Relaxed structures: Cu7In3 with Pd on 6 of 28 Cu sites and Zn on 2 of 12 In sites

The cell and atoms relaxed within their starting symmetry. The learned potential PET-MAD chose the sites of any additives.

The crystal (Cu22In10Pd6Zn2), relaxed in r2SCAN:
{"group": "P-1", "cell": {"a": 6.852, "b": 9.056, "c": 9.937, "alpha": 72.54, "beta": 81.72, "gamma": 89.62}, "sites": [["Cu", "1a", 0, 0, 0], ["Cu", "1b", 0, 0, 0.5], ["Cu", "2i", 0.0252, 0.9849, 0.2497], ["Cu", "2i", 0.0586, 0.7587, 0.9214], ["Cu", "2i", 0.1368, 0.2438, 0.2812], ["Cu", "2i", 0.1564, 0.5727, 0.7846], ["Cu", "2i", 0.2305, 0.4549, 0.5605], ["Cu", "2i", 0.242, 0.8547, 0.6628], ["Cu", "2i", 0.2674, 0.1453, 0.5771], ["Cu", "2i", 0.3271, 0.9963, 0.8369], ["Cu", "2i", 0.4166, 0.7042, 0.8695], ["Cu", "2i", 0.4846, 0.4269, 0.8893], ["In", "2i", 0.0749, 0.7183, 0.4808], ["In", "2i", 0.1607, 0.2679, 0.8175], ["In", "2i", 0.3086, 0.8269, 0.1064], ["In", "2i", 0.3813, 0.0084, 0.3615], ["In", "2i", 0.4776, 0.3725, 0.3702], ["Pd", "2i", 0.1418, 0.5396, 0.2929], ["Pd", "2i", 0.3195, 0.144, 0.0627], ["Pd", "2i", 0.4635, 0.7005, 0.347], ["Zn", "2i", 0.1918, 0.4682, 0.0527]]}
